Relaxed point defects in CaWZn2N4 (Pbca)

Each is one defect in a periodic cell, named by the atoms that it adds and removes. Nearby atoms may have rearranged, and its site needn't be the most stable one. Unless it was free, the lattice is the bulk crystal's, which may come from another functional.

C in place of one N atom (CCa16N63W16Zn32, charge +1, atomic moments summing to 1.4 μB), loosely relaxed in r2SCAN:
128
Lattice="0 0 -10.6999 0 -11.8447 0 -13.6968 0 0" pbc="T T T"
N -11.72 -6.774 -9.936
N -8.827 -0.814 -9.936
N -8.776 -6.664 -9.759
N -11.743 -0.792 -9.77
C -10.355 -9.815 -9.709
N -10.187 -3.902 -9.729
W -4.99 -10.903 -9.623
Zn -1.859 -10.869 -9.621
Zn -3.437 -7.917 -9.642
W -1.849 -4.982 -9.63
Zn -5.028 -4.927 -9.612
Zn -3.416 -2.007 -9.644
Ca -0.033 -1.913 -9.464
N -13.607 -10.165 -9.438
Ca -6.822 -7.811 -9.445
N -6.983 -4.193 -9.442
N -6.695 -10.176 -9.252
Ca -13.67 -7.79 -9.28
N -0.133 -4.256 -9.286
Ca -6.875 -1.841 -9.272
W -11.934 -10.931 -9.081
Zn -8.632 -10.827 -9.105
Zn -10.223 -7.856 -9.069
Zn -11.87 -4.921 -9.116
W -8.684 -4.937 -9.095
Zn -10.263 -1.987 -9.072
N -3.513 -9.84 -8.996
N -1.955 -6.716 -8.977
N -3.33 -3.926 -8.999
N -4.879 -0.792 -8.97
N -4.9 -6.77 -8.785
N -1.944 -0.859 -8.79
N -11.776 -10.997 -7.257
N -8.781 -5.057 -7.265
N -8.831 -11.045 -7.076
N -10.327 -7.925 -7.056
N -11.723 -5.141 -7.079
N -10.198 -2.001 -7.05
Zn -3.436 -9.858 -6.969
W -4.991 -6.88 -6.954
Zn -3.407 -3.943 -6.973
W -1.854 -0.963 -6.955
Zn -1.819 -6.92 -6.938
Zn -5.027 -0.998 -6.93
Ca -6.825 -9.974 -6.758
N -13.535 -7.602 -6.782
Ca -0.017 -4.06 -6.773
N -7.008 -1.668 -6.779
Ca -0.007 -9.948 -6.56
N -6.7 -7.62 -6.611
Ca -6.848 -4.028 -6.597
N -0.142 -1.699 -6.616
Zn -10.292 -9.842 -6.411
W -11.83 -6.871 -6.428
Zn -8.64 -6.899 -6.438
Zn -10.253 -3.927 -6.407
Zn -11.889 -1.001 -6.429
W -8.715 -0.943 -6.425
N -1.963 -11.076 -6.3
N -3.503 -7.935 -6.322
N -4.886 -5.148 -6.299
N -3.34 -2.017 -6.326
N -4.895 -11.006 -6.103
N -1.946 -5.086 -6.108
N -11.732 -6.767 -4.6
N -8.814 -0.841 -4.597
N -10.366 -9.834 -4.381
N -8.796 -6.697 -4.401
N -10.186 -3.908 -4.377
N -11.752 -0.777 -4.398
W -4.997 -10.899 -4.275
Zn -1.827 -10.861 -4.26
Zn -3.432 -7.918 -4.291
W -1.851 -4.978 -4.278
Zn -5.029 -4.934 -4.261
Zn -3.421 -2.003 -4.294
N -13.56 -10.146 -4.084
Ca -6.816 -7.796 -4.105
N -6.99 -4.22 -4.096
Ca -0.033 -1.886 -4.108
N -6.71 -10.158 -3.937
Ca -13.665 -7.78 -3.915
N -0.139 -4.243 -3.935
Ca -6.881 -1.863 -3.925
Zn -8.664 -10.84 -3.789
Zn -11.875 -4.921 -3.781
W -11.854 -10.889 -3.749
N -3.511 -9.844 -3.651
Zn -10.266 -7.908 -3.744
W -8.694 -4.96 -3.749
N -3.338 -3.924 -3.652
Zn -10.274 -1.987 -3.728
N -1.955 -6.71 -3.62
N -4.894 -0.789 -3.62
N -4.894 -6.772 -3.427
N -1.958 -0.856 -3.435
N -11.762 -10.997 -1.915
N -8.787 -5.063 -1.917
N -8.816 -11.059 -1.738
N -10.333 -7.924 -1.705
N -11.726 -5.154 -1.732
N -10.204 -2.004 -1.699
Zn -3.443 -9.859 -1.625
W -4.991 -6.883 -1.597
Zn -1.819 -6.923 -1.581
Zn -3.415 -3.946 -1.626
Zn -5.029 -0.996 -1.584
W -1.865 -0.967 -1.605
Ca -6.823 -9.976 -1.437
N -13.537 -7.614 -1.405
Ca -0.021 -4.065 -1.438
N -7.017 -1.67 -1.419
Ca -0.01 -9.972 -1.272
N -6.7 -7.626 -1.252
N -0.153 -1.707 -1.264
Ca -6.854 -4.033 -1.25
Zn -10.282 -9.845 -1.123
W -11.83 -6.878 -1.072
Zn -8.637 -6.902 -1.094
Zn -10.253 -3.931 -1.06
Zn -11.907 -1.004 -1.11
W -8.722 -0.944 -1.072
N -1.973 -11.078 -0.954
N -3.502 -7.937 -0.97
N -3.353 -2.02 -0.974
N -4.891 -5.149 -0.945
N -4.904 -11.004 -0.754
N -1.949 -5.083 -0.759

C in place of one N atom (CCa16N63W16Zn32, atomic moments summing to 0.7 μB), loosely relaxed in r2SCAN:
128
Lattice="0 0 -10.6999 0 -11.8447 0 -13.6968 0 0" pbc="T T T"
N -11.749 -6.723 -9.954
N -8.798 -0.865 -9.954
N -8.796 -6.657 -9.755
N -11.743 -0.794 -9.766
C -10.34 -9.793 -9.693
N -10.195 -3.899 -9.724
W -4.98 -10.903 -9.629
Zn -1.826 -10.86 -9.616
Zn -3.431 -7.918 -9.641
W -1.851 -4.976 -9.629
Zn -5.036 -4.936 -9.61
Zn -3.412 -2.007 -9.646
Ca -0.029 -1.883 -9.467
N -13.591 -10.158 -9.447
Ca -6.852 -7.814 -9.441
N -6.984 -4.205 -9.438
N -6.68 -10.173 -9.267
Ca -13.651 -7.799 -9.27
N -0.15 -4.229 -9.275
Ca -6.863 -1.857 -9.266
W -11.891 -10.912 -9.093
Zn -8.669 -10.842 -9.141
Zn -10.266 -7.882 -9.085
Zn -11.881 -4.906 -9.109
W -8.696 -4.937 -9.091
Zn -10.267 -1.979 -9.074
N -3.5 -9.841 -9.001
N -1.949 -6.712 -8.98
N -3.344 -3.929 -9.002
N -4.874 -0.791 -8.971
N -4.911 -6.783 -8.789
N -1.951 -0.858 -8.785
N -11.749 -10.987 -7.263
N -8.788 -5.054 -7.258
N -8.811 -11.06 -7.076
N -11.739 -5.129 -7.068
Zn -3.436 -9.859 -6.974
N -10.344 -7.9 -7.04
W -4.999 -6.886 -6.957
Zn -3.416 -3.943 -6.975
N -10.193 -1.997 -7.048
W -1.855 -0.958 -6.955
Zn -1.817 -6.922 -6.941
Zn -5.026 -0.997 -6.932
Ca -6.822 -9.981 -6.784
N -13.544 -7.609 -6.773
Ca -0.027 -4.045 -6.778
N -6.994 -1.682 -6.77
Ca -13.688 -9.96 -6.587
N -6.708 -7.622 -6.606
Ca -6.856 -4.036 -6.595
N -0.142 -1.688 -6.61
Zn -10.276 -9.832 -6.425
W -11.841 -6.863 -6.417
Zn -8.658 -6.893 -6.434
Zn -10.259 -3.92 -6.406
Zn -11.88 -0.987 -6.436
W -8.702 -0.948 -6.421
N -1.962 -11.07 -6.303
N -3.507 -7.935 -6.325
N -4.891 -5.154 -6.302
N -3.34 -2.017 -6.325
N -4.897 -11.002 -6.103
N -1.952 -5.083 -6.111
N -11.747 -6.769 -4.585
N -8.798 -0.849 -4.589
N -10.355 -9.835 -4.385
N -8.806 -6.703 -4.393
N -10.187 -3.913 -4.378
N -11.737 -0.776 -4.399
W -4.994 -10.896 -4.274
Zn -1.818 -10.855 -4.263
Zn -3.434 -7.915 -4.293
W -1.857 -4.974 -4.281
Zn -5.035 -4.941 -4.261
Zn -3.416 -2 -4.296
N -13.552 -10.151 -4.099
Ca -6.83 -7.806 -4.103
N -6.991 -4.232 -4.095
Ca -0.02 -1.875 -4.109
N -6.703 -10.16 -3.923
Ca -13.676 -7.793 -3.918
N -0.15 -4.23 -3.938
Ca -6.866 -1.875 -3.924
W -11.845 -10.887 -3.75
Zn -8.664 -10.85 -3.778
Zn -11.881 -4.921 -3.781
N -3.504 -9.841 -3.653
Zn -10.282 -7.913 -3.729
W -8.701 -4.967 -3.746
N -3.348 -3.924 -3.654
Zn -10.263 -1.991 -3.728
N -1.96 -6.705 -3.621
N -4.886 -0.785 -3.622
N -4.903 -6.78 -3.428
N -1.951 -0.854 -3.443
N -11.751 -10.995 -1.919
N -8.796 -5.067 -1.915
N -8.813 -11.079 -1.731
N -10.346 -7.929 -1.69
N -11.738 -5.139 -1.746
N -10.198 -2.016 -1.704
Zn -3.439 -9.86 -1.625
W -4.996 -6.886 -1.597
Zn -1.818 -6.922 -1.577
Zn -3.416 -3.944 -1.625
Zn -5.029 -1.001 -1.582
W -1.857 -0.961 -1.612
Ca -6.835 -9.98 -1.415
N -13.551 -7.612 -1.413
Ca -0.024 -4.051 -1.439
N -6.992 -1.695 -1.432
N -0.147 -1.696 -1.27
Ca -13.683 -9.97 -1.242
N -6.705 -7.624 -1.247
Ca -6.865 -4.049 -1.239
Zn -10.267 -9.857 -1.093
W -11.846 -6.863 -1.074
Zn -8.659 -6.908 -1.086
Zn -10.268 -3.936 -1.052
Zn -11.882 -0.997 -1.092
W -8.704 -0.972 -1.08
N -1.963 -11.074 -0.959
N -3.506 -7.937 -0.971
N -3.342 -2.018 -0.978
N -4.891 -5.152 -0.948
N -4.901 -11.003 -0.763
N -1.948 -5.078 -0.76
